Relaxed structures from a DFT study of N on C's site at the Si core of the Lomer edge dislocation in SiC (F-43m)

They can include metastable forms and reference structures, such as a clean host or a free molecule. Learned potentials proposed many of the starting structures, and made any amorphous part.

The defect in the dipole's cell (C279NSi280, charge +1), relaxed in r2SCAN:
560
Lattice="15.3561 -15.482 -1.5404 15.3562 15.482 1.5401 0 0 12.3218" pbc="T T T"
Si 15.314 -13.819 0
C 13.915 -12.654 0
C 16.968 -12.727 0
Si 15.747 -9.397 0
Si 18.826 -9.443 0
Si 12.738 -9.32 0
Si 9.73 -9.208 0
C 20.431 -8.354 0
C 14.276 -8.265 0
C 17.313 -8.305 0
C 8.188 -8.195 0
C 11.27 -8.208 0
Si 6.653 -5.162 -0.001
Si 9.728 -5.161 0
Si 12.736 -5.072 0
Si 15.732 -4.989 0
Si 18.82 -4.949 0
Si 21.964 -4.881 0
Si 25.118 -4.879 -0.001
C 8.188 -4.176 0
C 5.179 -4.06 0
C 11.197 -4.058 0
C 14.165 -3.906 0
C 17.215 -3.861 0
C 20.34 -3.791 0
C 26.748 -3.791 0
C 23.544 -3.693 0
Si 7.039 -1.039 0.001
Si 9.339 -1.038 0
Si 4.177 -0.678 0
Si 12.199 -0.677 0
Si 1.127 -0.581 0
Si 15.251 -0.583 0
Si 18.356 -0.517 0
Si 28.734 -0.516 0.001
Si 21.551 -0.365 0
Si 25.537 -0.364 0
C 15.067 -14.907 1.541
Si 14.073 -11.564 1.54
Si 17.122 -11.632 1.54
C 18.759 -10.562 1.54
C 15.664 -10.49 1.54
C 12.677 -10.375 1.54
Si 8.19 -7.183 1.54
Si 11.273 -7.187 1.54
Si 14.287 -7.196 1.54
Si 17.325 -7.193 1.54
Si 20.434 -7.205 1.54
Si 23.541 -7.209 1.54
C 6.641 -6.176 1.54
C 9.735 -6.176 1.54
C 12.778 -6.118 1.54
C 15.788 -6.083 1.54
C 18.867 -6.076 1.54
C 21.989 -6.037 1.54
Si 8.189 -3.174 1.54
Si 5.253 -3.017 1.539
Si 11.125 -3.016 1.54
Si 14.042 -2.822 1.54
Si 17.097 -2.76 1.54
Si 20.257 -2.668 1.54
Si 26.83 -2.666 1.54
Si 23.543 -2.538 1.54
C 6.771 -2.049 1.541
C 9.604 -2.047 1.54
C 3.927 -1.764 1.544
C 12.446 -1.757 1.54
C 15.465 -1.67 1.54
C 18.56 -1.612 1.54
C 28.532 -1.618 1.545
C 21.773 -1.481 1.54
C 25.318 -1.481 1.541
Si 6.232 1.434 1.54
Si 10.141 1.436 1.541
Si 3.047 1.598 1.54
Si 13.328 1.598 1.541
Si 16.418 1.661 1.54
Si 19.439 1.757 1.541
Si 27.649 1.758 1.54
Si 22.254 2.086 1.541
Si 24.832 2.085 1.54
C 8.186 2.408 1.54
C 4.778 2.654 1.54
C 11.597 2.658 1.541
C 14.763 2.76 1.541
C 17.814 2.831 1.541
C 20.699 3.05 1.541
C 26.386 3.047 1.54
C 23.542 3.322 1.541
Si 6.62 5.944 1.54
Si 9.749 5.944 1.54
Si 12.9 6.04 1.54
Si 15.983 6.084 1.54
Si 18.995 6.162 1.54
Si 22.004 6.274 1.54
C 8.187 7.11 1.54
C 11.298 7.13 1.54
C 14.418 7.18 1.542
C 17.453 7.219 1.541
C 20.461 7.274 1.54
Si 19.001 10.41 1.538
Si 12.907 10.535 1.538
Si 16.001 10.498 1.539
C 14.517 11.619 1.542
C 17.568 11.573 1.542
Si 15.314 -13.818 3.081
C 13.915 -12.653 3.081
C 16.968 -12.726 3.081
Si 15.747 -9.397 3.081
Si 18.827 -9.443 3.081
Si 12.737 -9.319 3.081
Si 9.729 -9.207 3.081
C 20.432 -8.354 3.08
C 14.276 -8.265 3.081
C 17.313 -8.305 3.081
C 8.186 -8.194 3.081
C 11.27 -8.207 3.081
Si 6.651 -5.162 3.079
Si 9.727 -5.161 3.08
Si 12.735 -5.072 3.08
Si 15.732 -4.989 3.08
Si 18.821 -4.95 3.08
Si 21.966 -4.881 3.08
Si 25.12 -4.88 3.079
C 8.187 -4.176 3.081
C 5.176 -4.061 3.081
C 11.197 -4.058 3.08
C 14.164 -3.906 3.08
C 17.216 -3.861 3.08
C 20.341 -3.792 3.08
C 26.752 -3.793 3.081
C 23.546 -3.694 3.081
Si 7.038 -1.039 3.081
Si 9.338 -1.038 3.08
Si 4.178 -0.676 3.081
Si 12.199 -0.677 3.08
Si 1.127 -0.578 3.08
Si 15.251 -0.584 3.08
Si 18.356 -0.517 3.08
Si 28.734 -0.513 3.081
Si 21.551 -0.366 3.08
Si 25.537 -0.364 3.081
C 5.894 0.374 3.081
C 10.478 0.378 3.081
C 2.798 0.513 3.081
C 13.577 0.516 3.08
C 16.665 0.576 3.08
C 19.761 0.673 3.081
C 27.327 0.671 3.081
C 22.724 1.068 3.081
C 24.361 1.068 3.081
Si 8.185 3.576 3.081
Si 4.906 3.761 3.081
Si 11.466 3.762 3.082
Si 14.608 3.849 3.081
Si 17.658 3.916 3.081
Si 20.608 4.101 3.082
Si 26.478 4.1 3.081
Si 23.543 4.287 3.081
C 6.596 4.782 3.081
C 9.779 4.783 3.081
C 12.974 4.927 3.083
C 16.066 4.996 3.082
C 19.049 5.113 3.083
C 22.011 5.271 3.081
C 25.073 5.269 3.081
Si 11.291 8.278 3.078
Si 14.399 8.29 3.076
Si 17.45 8.286 3.076
Si 20.464 8.294 3.078
C 9.743 9.446 3.08
C 12.864 9.408 3.08
C 15.944 9.395 3.099
C 18.954 9.363 3.079
Si 14.64 12.725 3.078
Si 17.69 12.661 3.078
C 16.268 13.808 3.083
C 15.067 -14.907 4.621
Si 14.073 -11.564 4.621
Si 17.122 -11.632 4.621
C 18.759 -10.562 4.621
C 15.664 -10.49 4.621
C 12.676 -10.375 4.621
Si 8.187 -7.183 4.621
Si 11.272 -7.187 4.621
Si 14.287 -7.196 4.621
Si 17.325 -7.193 4.621
Si 20.435 -7.205 4.621
Si 23.544 -7.21 4.621
C 6.634 -6.175 4.621
C 9.732 -6.176 4.621
C 12.777 -6.118 4.621
C 15.788 -6.083 4.621
C 18.868 -6.076 4.621
C 21.992 -6.037 4.621
Si 8.189 -3.174 4.621
Si 5.252 -3.017 4.621
Si 11.125 -3.016 4.621
Si 14.041 -2.822 4.621
Si 17.097 -2.76 4.621
Si 20.257 -2.668 4.621
Si 26.831 -2.665 4.621
Si 23.543 -2.538 4.621
C 6.771 -2.049 4.621
C 9.603 -2.048 4.621
C 3.928 -1.762 4.621
C 12.446 -1.758 4.621
C 15.465 -1.67 4.621
C 18.56 -1.612 4.621
C 28.531 -1.614 4.621
C 21.773 -1.481 4.621
C 25.319 -1.482 4.621
Si 6.232 1.434 4.621
Si 10.14 1.435 4.621
Si 3.047 1.599 4.621
Si 13.327 1.596 4.621
Si 16.418 1.659 4.621
Si 19.44 1.756 4.621
Si 27.649 1.759 4.621
Si 22.254 2.085 4.621
Si 24.832 2.085 4.621
C 8.186 2.408 4.621
C 4.778 2.654 4.621
C 11.596 2.657 4.621
C 14.763 2.758 4.621
C 17.815 2.83 4.621
C 20.699 3.049 4.621
C 26.386 3.047 4.621
C 23.542 3.322 4.621
Si 6.62 5.944 4.621
Si 9.749 5.943 4.621
Si 12.898 6.039 4.624
Si 15.984 6.077 4.622
Si 18.995 6.163 4.624
Si 22.003 6.274 4.621
C 8.189 7.11 4.621
C 11.302 7.131 4.621
C 14.429 7.191 4.627
C 17.441 7.231 4.628
C 20.457 7.277 4.621
Si 19.003 10.408 4.615
Si 12.906 10.534 4.615
Si 16.004 10.508 4.6
C 14.524 11.607 4.635
C 17.561 11.562 4.632
Si 15.314 -13.819 6.161
C 13.915 -12.654 6.161
C 16.968 -12.727 6.161
Si 15.747 -9.397 6.161
Si 18.827 -9.443 6.161
Si 12.737 -9.32 6.161
Si 9.729 -9.208 6.161
C 20.432 -8.354 6.161
C 14.276 -8.265 6.161
C 17.313 -8.305 6.161
C 8.186 -8.194 6.161
C 11.27 -8.207 6.161
Si 6.651 -5.162 6.162
Si 9.727 -5.161 6.161
Si 12.735 -5.072 6.161
Si 15.732 -4.989 6.161
Si 18.821 -4.95 6.161
Si 21.966 -4.881 6.161
Si 25.12 -4.88 6.162
C 8.187 -4.176 6.161
C 5.176 -4.061 6.161
C 11.197 -4.058 6.161
C 14.164 -3.906 6.161
C 17.216 -3.861 6.161
C 20.341 -3.792 6.161
C 26.752 -3.793 6.16
C 23.546 -3.694 6.161
Si 7.038 -1.039 6.161
Si 9.338 -1.038 6.161
Si 4.178 -0.676 6.161
Si 12.199 -0.678 6.161
Si 1.127 -0.578 6.162
Si 15.251 -0.584 6.161
Si 18.356 -0.518 6.161
Si 28.734 -0.513 6.161
Si 21.552 -0.366 6.161
Si 25.537 -0.364 6.161
C 5.894 0.374 6.161
C 10.478 0.378 6.161
C 2.798 0.513 6.161
C 13.577 0.516 6.161
C 16.665 0.576 6.161
C 19.761 0.672 6.161
C 27.327 0.671 6.161
C 22.724 1.068 6.161
C 24.361 1.068 6.161
Si 8.184 3.575 6.161
Si 4.905 3.761 6.161
Si 11.465 3.76 6.161
Si 14.607 3.846 6.161
Si 17.659 3.913 6.161
Si 20.61 4.099 6.161
Si 26.478 4.1 6.161
Si 23.544 4.287 6.161
C 6.596 4.782 6.161
C 9.779 4.783 6.161
C 12.973 4.924 6.161
C 16.066 4.992 6.161
C 19.05 5.11 6.161
C 22.011 5.27 6.161
C 25.073 5.269 6.161
Si 11.295 8.272 6.161
Si 14.385 8.271 6.161
Si 17.46 8.274 6.161
Si 20.458 8.293 6.161
C 9.752 9.447 6.161
C 12.889 9.412 6.161
N 15.952 9.397 6.161
C 18.933 9.367 6.161
Si 14.639 12.733 6.161
Si 17.692 12.667 6.161
C 16.268 13.811 6.161
C 15.067 -14.909 7.701
Si 14.073 -11.564 7.701
Si 17.122 -11.632 7.701
C 18.759 -10.562 7.701
C 15.664 -10.491 7.701
C 12.677 -10.375 7.701
Si 8.19 -7.183 7.702
Si 11.273 -7.187 7.701
Si 14.287 -7.196 7.701
Si 17.325 -7.193 7.701
Si 20.434 -7.205 7.701
Si 23.541 -7.209 7.702
C 6.641 -6.176 7.702
C 9.735 -6.176 7.701
C 12.778 -6.118 7.701
C 15.788 -6.083 7.701
C 18.867 -6.076 7.701
C 21.989 -6.037 7.701
Si 8.189 -3.174 7.702
Si 5.253 -3.017 7.703
Si 11.125 -3.016 7.701
Si 14.041 -2.822 7.701
Si 17.097 -2.76 7.701
Si 20.257 -2.668 7.701
Si 26.831 -2.666 7.702
Si 23.543 -2.538 7.701
C 6.771 -2.049 7.701
C 9.604 -2.047 7.701
C 3.927 -1.764 7.698
C 12.446 -1.758 7.701
C 15.465 -1.67 7.701
C 18.56 -1.612 7.701
C 28.532 -1.618 7.697
C 21.773 -1.481 7.701
C 25.318 -1.482 7.701
Si 6.232 1.434 7.701
Si 10.14 1.435 7.701
Si 3.047 1.598 7.702
Si 13.327 1.596 7.701
Si 16.418 1.659 7.701
Si 19.44 1.756 7.701
Si 27.649 1.758 7.701
Si 22.254 2.085 7.701
Si 24.832 2.085 7.701
C 8.186 2.408 7.701
C 4.778 2.654 7.701
C 11.596 2.657 7.701
C 14.763 2.758 7.701
C 17.815 2.83 7.701
C 20.699 3.049 7.701
C 26.386 3.047 7.701
C 23.542 3.322 7.701
Si 6.62 5.944 7.701
Si 9.749 5.943 7.701
Si 12.898 6.039 7.699
Si 15.984 6.077 7.7
Si 18.995 6.163 7.698
Si 22.003 6.274 7.701
C 8.189 7.11 7.701
C 11.302 7.131 7.701
C 14.429 7.191 7.695
C 17.441 7.231 7.694
C 20.457 7.277 7.701
Si 19.003 10.408 7.708
Si 12.906 10.534 7.707
Si 16.004 10.508 7.722
C 14.524 11.607 7.687
C 17.561 11.562 7.69
Si 15.314 -13.82 9.241
C 13.916 -12.655 9.241
C 16.968 -12.727 9.241
Si 15.747 -9.397 9.241
Si 18.826 -9.443 9.241
Si 12.738 -9.32 9.241
Si 9.73 -9.208 9.242
C 20.431 -8.354 9.241
C 14.276 -8.265 9.241
C 17.313 -8.305 9.241
C 8.188 -8.195 9.242
C 11.27 -8.208 9.241
Si 6.653 -5.162 9.242
Si 9.728 -5.161 9.242
Si 12.736 -5.072 9.242
Si 15.732 -4.989 9.241
Si 18.82 -4.949 9.241
Si 21.964 -4.881 9.242
Si 25.118 -4.879 9.242
C 8.188 -4.176 9.242
C 5.179 -4.06 9.242
C 11.197 -4.058 9.242
C 14.165 -3.906 9.241
C 17.215 -3.861 9.241
C 20.34 -3.791 9.241
C 26.748 -3.791 9.241
C 23.544 -3.693 9.241
Si 7.039 -1.039 9.242
Si 9.338 -1.038 9.241
Si 4.177 -0.678 9.241
Si 12.199 -0.677 9.242
Si 1.127 -0.581 9.242
Si 15.251 -0.584 9.242
Si 18.356 -0.517 9.241
Si 28.735 -0.516 9.241
Si 21.551 -0.366 9.241
Si 25.537 -0.365 9.241
C 5.894 0.374 9.241
C 10.478 0.378 9.241
C 2.798 0.512 9.241
C 13.577 0.516 9.242
C 16.665 0.576 9.242
C 19.761 0.673 9.242
C 27.327 0.669 9.24
C 22.724 1.068 9.241
C 24.361 1.067 9.241
Si 8.185 3.576 9.242
Si 4.905 3.76 9.242
Si 11.466 3.762 9.24
Si 14.608 3.849 9.241
Si 17.658 3.916 9.241
Si 20.608 4.101 9.24
Si 26.478 4.099 9.241
Si 23.544 4.287 9.241
C 6.596 4.782 9.242
C 9.779 4.783 9.241
C 12.974 4.927 9.239
C 16.066 4.996 9.24
C 19.049 5.113 9.239
C 22.012 5.27 9.241
C 25.073 5.269 9.241
Si 11.291 8.278 9.244
Si 14.399 8.29 9.246
Si 17.45 8.286 9.246
Si 20.464 8.294 9.244
C 9.743 9.446 9.242
C 12.864 9.408 9.242
C 15.944 9.395 9.223
C 18.954 9.363 9.243
Si 14.64 12.725 9.244
Si 17.69 12.661 9.244
C 16.268 13.808 9.239
C 15.067 -14.909 10.782
Si 14.073 -11.564 10.782
Si 17.122 -11.632 10.782
C 18.759 -10.562 10.782
C 15.664 -10.491 10.782
C 12.677 -10.375 10.782
Si 8.19 -7.184 10.782
Si 11.274 -7.187 10.782
Si 14.287 -7.196 10.782
Si 17.324 -7.193 10.782
Si 20.433 -7.205 10.782
Si 23.541 -7.209 10.782
C 6.642 -6.177 10.782
C 9.735 -6.176 10.782
C 12.778 -6.118 10.782
C 15.788 -6.083 10.782
C 18.867 -6.076 10.782
C 21.988 -6.037 10.782
Si 8.19 -3.173 10.782
Si 5.253 -3.016 10.782
Si 11.126 -3.015 10.782
Si 14.042 -2.822 10.782
Si 17.097 -2.76 10.782
Si 20.256 -2.668 10.782
Si 26.829 -2.665 10.782
Si 23.542 -2.537 10.782
C 6.772 -2.049 10.782
C 9.604 -2.047 10.782
C 3.93 -1.761 10.782
C 12.446 -1.757 10.782
C 15.465 -1.67 10.782
C 18.56 -1.612 10.782
C 28.529 -1.614 10.782
C 21.772 -1.481 10.782
C 25.316 -1.481 10.782
Si 6.232 1.434 10.782
Si 10.141 1.436 10.781
Si 3.047 1.597 10.782
Si 13.328 1.598 10.782
Si 16.418 1.661 10.782
Si 19.439 1.757 10.781
Si 27.649 1.756 10.781
Si 22.254 2.086 10.781
Si 24.831 2.085 10.781
C 8.187 2.408 10.782
C 4.778 2.653 10.782
C 11.597 2.658 10.781
C 14.763 2.76 10.781
C 17.814 2.831 10.781
C 20.699 3.05 10.781
C 26.386 3.045 10.781
C 23.542 3.322 10.781
Si 6.62 5.944 10.782
Si 9.749 5.944 10.782
Si 12.9 6.04 10.782
Si 15.983 6.084 10.782
Si 18.995 6.162 10.782
Si 22.005 6.274 10.782
C 8.187 7.11 10.782
C 11.298 7.13 10.782
C 14.418 7.18 10.78
C 17.453 7.219 10.781
C 20.461 7.274 10.782
Si 19.001 10.41 10.784
Si 12.907 10.535 10.784
Si 16.001 10.498 10.783
C 14.517 11.619 10.78
C 17.568 11.573 10.78
C 5.894 0.374 12.323
C 10.479 0.379 12.322
C 2.798 0.512 12.323
C 13.577 0.517 12.322
C 16.665 0.577 12.322
C 19.761 0.674 12.322
C 27.327 0.669 12.323
C 22.723 1.069 12.322
C 24.361 1.068 12.322
Si 8.185 3.576 12.322
Si 4.905 3.76 12.322
Si 11.466 3.762 12.322
Si 14.607 3.85 12.322
Si 17.657 3.917 12.322
Si 20.609 4.1 12.322
Si 26.479 4.099 12.322
Si 23.544 4.287 12.322
C 6.595 4.782 12.322
C 9.778 4.783 12.322
C 12.971 4.924 12.322
C 16.066 4.995 12.322
C 19.052 5.109 12.322
C 22.013 5.269 12.322
C 25.074 5.268 12.322
Si 11.292 8.279 12.322
Si 14.403 8.291 12.322
Si 17.447 8.286 12.322
Si 20.463 8.295 12.322
C 9.742 9.446 12.322
C 12.864 9.408 12.322
C 15.944 9.398 12.322
C 18.954 9.363 12.322
Si 14.636 12.726 12.322
Si 17.693 12.662 12.322
C 16.267 13.809 12.322
